Relaxed crystal structures

Ta4CuC (P-3m1), relaxed in r2SCAN:
{"group": "P-3m1", "cell": {"a": 3.037, "c": 11.559}, "sites": [["Ta", "2d", "1/3", "2/3", 0.1789], ["Ta", "2d", "1/3", "2/3", 0.6103], ["Cu", "1a", 0, 0, 0], ["C", "1b", 0, 0, 0.5]]}

Ta4CuC (P213), relaxed in r2SCAN:
{"group": "P2_13", "cell": {"a": 7.106}, "sites": [["Ta", "12b", 0.1214, 0.2089, 0.4591], ["Ta", "4a", 0.6768, 0.6768, 0.6768], ["Cu", "4a", 0.071, 0.071, 0.071], ["C", "4a", 0.3709, 0.3709, 0.3709]]}

Ta4CuC (Cm), relaxed in r2SCAN:
{"group": "Cm", "cell": {"a": 11.149, "b": 3.143, "c": 66.473, "beta": 89.76}, "sites": [["C", "2a", 0, 0, 0], ["C", "2a", 0.6148, 0, 0.0357], ["C", "2a", 0.228, 0, 0.0713], ["C", "2a", 0.8418, 0, 0.1069], ["C", "2a", 0.4554, 0, 0.1425], ["C", "2a", 0.0691, 0, 0.178], ["C", "2a", 0.6828, 0, 0.2136], ["C", "2a", 0.2966, 0, 0.2491], ["C", "2a", 0.9103, 0, 0.2847], ["C", "2a", 0.524, 0, 0.3203], ["C", "2a", 0.1379, 0, 0.3558], ["C", "2a", 0.7527, 0, 0.391], ["C", "2a", 0.3672, 0, 0.4264], ["Ta", "2a", 0.5646, 0, 0.9805], ["Ta", "2a", 0.177, 0, 0.0149], ["Ta", "2a", 0.7883, 0, 0.0506], ["Ta", "2a", 0.4023, 0, 0.0861], ["Ta", "2a", 0.0158, 0, 0.1217], ["Ta", "2a", 0.6296, 0, 0.1572], ["Ta", "2a", 0.2431, 0, 0.1928], ["Ta", "2a", 0.8569, 0, 0.2283], ["Ta", "2a", 0.4706, 0, 0.2639], ["Ta", "2a", 0.0843, 0, 0.2994], ["Ta", "2a", 0.6979, 0, 0.3348], ["Ta", "2a", 0.3119, 0, 0.3703], ["Ta", "2a", 0.9257, 0, 0.4057], ["Ta", "2a", 0.5448, 0, 0.4382], ["Ta", "2a", 0.8273, 0, 0.9852], ["Ta", "2a", 0.4407, 0, 0.0208], ["Ta", "2a", 0.054, 0, 0.0564], ["Ta", "2a", 0.6678, 0, 0.092], ["Ta", "2a", 0.2815, 0, 0.1277], ["Ta", "2a", 0.8951, 0, 0.1633], ["Ta", "2a", 0.5088, 0, 0.1989], ["Ta", "2a", 0.1226, 0, 0.2344], ["Ta", "2a", 0.7364, 0, 0.27], ["Ta", "2a", 0.3501, 0, 0.3055], ["Ta", "2a", 0.9641, 0, 0.3411], ["Ta", "2a", 0.5786, 0, 0.3769], ["Ta", "2a", 0.1968, 0, 0.4125], ["Ta", "2a", 0.8199, 0, 0.4487], ["Ta", "2a", 0.1272, 0, 0.4686], ["Ta", "2a", 0.4234, 0, 0.4826], ["Ta", "2a", 0.7264, 0, 0.4986], ["Ta", "2a", 0.0256, 0, 0.5145], ["Ta", "2a", 0.3269, 0, 0.53], ["Ta", "2a", 0.6286, 0, 0.5459], ["Ta", "2a", 0.9298, 0, 0.5615], ["Ta", "2a", 0.2311, 0, 0.5772], ["Ta", "2a", 0.5324, 0, 0.5929], ["Ta", "2a", 0.8337, 0, 0.6085], ["Ta", "2a", 0.1351, 0, 0.6242], ["Ta", "2a", 0.4362, 0, 0.6399], ["Ta", "2a", 0.7374, 0, 0.6555], ["Ta", "2a", 0.0387, 0, 0.6711], ["Ta", "2a", 0.3402, 0, 0.6868], ["Ta", "2a", 0.6413, 0, 0.7025], ["Ta", "2a", 0.942, 0, 0.7182], ["Ta", "2a", 0.2436, 0, 0.7339], ["Ta", "2a", 0.5446, 0, 0.7494], ["Ta", "2a", 0.8444, 0, 0.7653], ["Ta", "2a", 0.1446, 0, 0.781], ["Ta", "2a", 0.447, 0, 0.7964], ["Ta", "2a", 0.7427, 0, 0.8123], ["Ta", "2a", 0.0521, 0, 0.828], ["Cu", "2a", 0.3657, 0, 0.8362], ["Cu", "2a", 0.5401, 0, 0.8619], ["Cu", "2a", 0.205, 0, 0.8605], ["Cu", "2a", 0.8743, 0, 0.8639], ["Cu", "2a", 0.0399, 0, 0.8911], ["Cu", "2a", 0.3721, 0, 0.8922], ["Cu", "2a", 0.7055, 0, 0.8902], ["Cu", "2a", 0.2045, 0, 0.9194], ["Cu", "2a", 0.5379, 0, 0.9197], ["Cu", "2a", 0.8705, 0, 0.9211], ["Cu", "2a", 0.0347, 0, 0.9484], ["Cu", "2a", 0.3694, 0, 0.9516], ["Cu", "2a", 0.7045, 0, 0.9486]]}

Ta4CuC (Pm), relaxed in r2SCAN:
{"group": "Pm", "cell": {"a": 4.924, "b": 3.142, "c": 75.243, "beta": 90.71}, "sites": [["Ta", "1a", 0, 0, 0], ["Ta", "1a", 0.0004, 0, 0.1437], ["Ta", "1a", 0.0144, 0, 0.0717], ["Ta", "1a", 0.2788, 0, 0.299], ["Ta", "1a", 0.29, 0, 0.3598], ["Ta", "1a", 0.3014, 0, 0.4225], ["Ta", "1a", 0.3133, 0, 0.4851], ["Ta", "1a", 0.326, 0, 0.5477], ["Ta", "1a", 0.3268, 0, 0.6705], ["Ta", "1a", 0.3384, 0, 0.6105], ["Ta", "1a", 0.4159, 0, 0.7387], ["Ta", "1a", 0.4426, 0, 0.8098], ["Ta", "1a", 0.4631, 0, 0.8811], ["Ta", "1a", 0.4812, 0, 0.9524], ["Ta", "1a", 0.4982, 0, 0.0238], ["Ta", "1a", 0.5102, 0, 0.095], ["Ta", "1a", 0.7844, 0, 0.328], ["Ta", "1a", 0.7956, 0, 0.3911], ["Ta", "1a", 0.8073, 0, 0.4538], ["Ta", "1a", 0.8196, 0, 0.5164], ["Ta", "1a", 0.8325, 0, 0.579], ["Ta", "1a", 0.8422, 0, 0.6421], ["Ta", "1a", 0.9082, 0, 0.7133], ["Ta", "1a", 0.9415, 0, 0.7856], ["Ta", "1a", 0.9636, 0, 0.8571], ["Ta", "1a", 0.9824, 0, 0.9286], ["Ta", "1b", 0.0075, 0.5, 0.0358], ["Ta", "1b", 0.0161, 0.5, 0.1077], ["Ta", "1b", 0.2844, 0.5, 0.3292], ["Ta", "1b", 0.2957, 0.5, 0.3911], ["Ta", "1b", 0.3072, 0.5, 0.4538], ["Ta", "1b", 0.3195, 0.5, 0.5164], ["Ta", "1b", 0.3327, 0.5, 0.5791], ["Ta", "1b", 0.3432, 0.5, 0.641], ["Ta", "1b", 0.3931, 0.5, 0.7037], ["Ta", "1b", 0.4307, 0.5, 0.7742], ["Ta", "1b", 0.4533, 0.5, 0.8454], ["Ta", "1b", 0.4723, 0.5, 0.9167], ["Ta", "1b", 0.49, 0.5, 0.9881], ["Ta", "1b", 0.498, 0.5, 0.1298], ["Ta", "1b", 0.5055, 0.5, 0.0595], ["Ta", "1b", 0.7794, 0.5, 0.2959], ["Ta", "1b", 0.7901, 0.5, 0.3597], ["Ta", "1b", 0.8014, 0.5, 0.4224], ["Ta", "1b", 0.8133, 0.5, 0.4851], ["Ta", "1b", 0.826, 0.5, 0.5478], ["Ta", "1b", 0.8382, 0.5, 0.6104], ["Ta", "1b", 0.8508, 0.5, 0.6766], ["Ta", "1b", 0.9276, 0.5, 0.7497], ["Ta", "1b", 0.9534, 0.5, 0.8214], ["Ta", "1b", 0.9731, 0.5, 0.8928], ["Ta", "1b", 0.9914, 0.5, 0.9643], ["Cu", "1a", 0.0077, 0, 0.1921], ["Cu", "1a", 0.0174, 0, 0.2304], ["Cu", "1a", 0.0188, 0, 0.2689], ["Cu", "1a", 0.4969, 0, 0.1571], ["Cu", "1a", 0.5107, 0, 0.1919], ["Cu", "1a", 0.515, 0, 0.2304], ["Cu", "1a", 0.5277, 0, 0.2689], ["Cu", "1b", 0.2416, 0.5, 0.1726], ["Cu", "1b", 0.2633, 0.5, 0.211], ["Cu", "1b", 0.2698, 0.5, 0.2498], ["Cu", "1b", 0.7621, 0.5, 0.2112], ["Cu", "1b", 0.7687, 0.5, 0.172], ["Cu", "1b", 0.7697, 0.5, 0.2492], ["C", "1a", 0.6327, 0, 0.6912], ["C", "1a", 0.6805, 0, 0.762], ["C", "1a", 0.7037, 0, 0.8334], ["C", "1a", 0.723, 0, 0.9048], ["C", "1a", 0.7408, 0, 0.9762], ["C", "1a", 0.7572, 0, 0.0476], ["C", "1a", 0.7624, 0, 0.1193], ["C", "1b", 0.6665, 0.5, 0.7265], ["C", "1b", 0.6927, 0.5, 0.7977], ["C", "1b", 0.7136, 0.5, 0.8691], ["C", "1b", 0.732, 0.5, 0.9405], ["C", "1b", 0.7492, 0.5, 0.0119], ["C", "1b", 0.7635, 0.5, 0.0833]]}

Ta2Cu (I4/mmm), no spin, relaxed in r2SCAN:
{"group": "I4/mmm", "cell": {"a": 3.281, "c": 8.931}, "sites": [["Cu", "2a", 0, 0, 0], ["Ta", "4e", 0, 0, 0.3408]]}

Ta4CuC (P2/m), relaxed in r2SCAN:
{"group": "P2/m", "cell": {"a": 4.932, "b": 3.147, "c": 69.209, "beta": 90.35}, "sites": [["Cu", "1b", 0, 0.5, 0], ["Cu", "1e", 0.5, 0.5, 0], ["Cu", "2m", 0.7506, 0, 0.0207], ["Cu", "2m", 0.2524, 0, 0.0209], ["Cu", "2n", 0.9885, 0.5, 0.0418], ["Cu", "2n", 0.516, 0.5, 0.0424], ["Cu", "2m", 0.2488, 0, 0.0586], ["Ta", "2m", 0.7543, 0, 0.0734], ["Ta", "2n", 0.7771, 0.5, 0.1124], ["Ta", "2m", 0.7836, 0, 0.1516], ["Ta", "2n", 0.7843, 0.5, 0.1906], ["Ta", "2m", 0.7823, 0, 0.2296], ["Ta", "2n", 0.7743, 0.5, 0.2692], ["Ta", "2m", 0.7297, 0, 0.3089], ["Ta", "2n", 0.2546, 0.5, 0.0883], ["Ta", "2m", 0.2743, 0, 0.1261], ["Ta", "2n", 0.2779, 0.5, 0.1645], ["Ta", "2m", 0.2777, 0, 0.2032], ["Ta", "2n", 0.274, 0.5, 0.2417], ["Ta", "2m", 0.2621, 0, 0.2798], ["Ta", "2n", 0.2071, 0.5, 0.3158], ["Ta", "2n", 0.7322, 0.5, 0.3465], ["Ta", "2m", 0.2339, 0, 0.3478], ["Ta", "2m", 0.7386, 0, 0.381], ["Ta", "2n", 0.239, 0.5, 0.3809], ["Ta", "2n", 0.7434, 0.5, 0.415], ["Ta", "2m", 0.2438, 0, 0.4149], ["Ta", "2m", 0.7465, 0, 0.4489], ["Ta", "2n", 0.2467, 0.5, 0.449], ["Ta", "2n", 0.7492, 0.5, 0.483], ["Ta", "2m", 0.249, 0, 0.4829], ["C", "2m", 0.5214, 0, 0.0998], ["C", "2n", 0.5307, 0.5, 0.1388], ["C", "2m", 0.5322, 0, 0.1775], ["C", "2n", 0.5312, 0.5, 0.2163], ["C", "2m", 0.5283, 0, 0.2549], ["C", "2n", 0.506, 0.5, 0.2932]]}

Ta4CuC (C2/m), relaxed in r2SCAN:
{"group": "C2/m", "cell": {"a": 10.994, "b": 3.136, "c": 41.853, "beta": 93.35}, "sites": [["Ta", "4i", 0.0333, 0, 0.1438], ["Ta", "4i", 0.0496, 0, 0.4665], ["Ta", "4i", 0.0775, 0, 0.3626], ["Ta", "4i", 0.1478, 0, 0.9878], ["Ta", "4i", 0.1511, 0, 0.2143], ["Ta", "4i", 0.1586, 0, 0.7537], ["Ta", "4i", 0.1781, 0, 0.2952], ["Ta", "4i", 0.2003, 0, 0.6474], ["Ta", "4i", 0.2595, 0, 0.8337], ["Ta", "4i", 0.264, 0, 0.0614], ["Ta", "4i", 0.2986, 0, 0.5803], ["Ta", "4i", 0.3257, 0, 0.4766], ["Ta", "4i", 0.4253, 0, 0.4096], ["Ta", "4i", 0.4409, 0, 0.9625], ["Ta", "4i", 0.4404, 0, 0.1921], ["Ta", "4i", 0.449, 0, 0.3069], ["Cu", "4i", 0.0424, 0, 0.9178], ["Cu", "4i", 0.3416, 0, 0.1221], ["Cu", "4i", 0.3529, 0, 0.8978], ["Cu", "4i", 0.4515, 0, 0.7467], ["C", "4i", 0.0633, 0, 0.4146], ["C", "4i", 0.1864, 0, 0.7003], ["C", "4i", 0.3123, 0, 0.5285], ["C", "4i", 0.4384, 0, 0.3582]]}
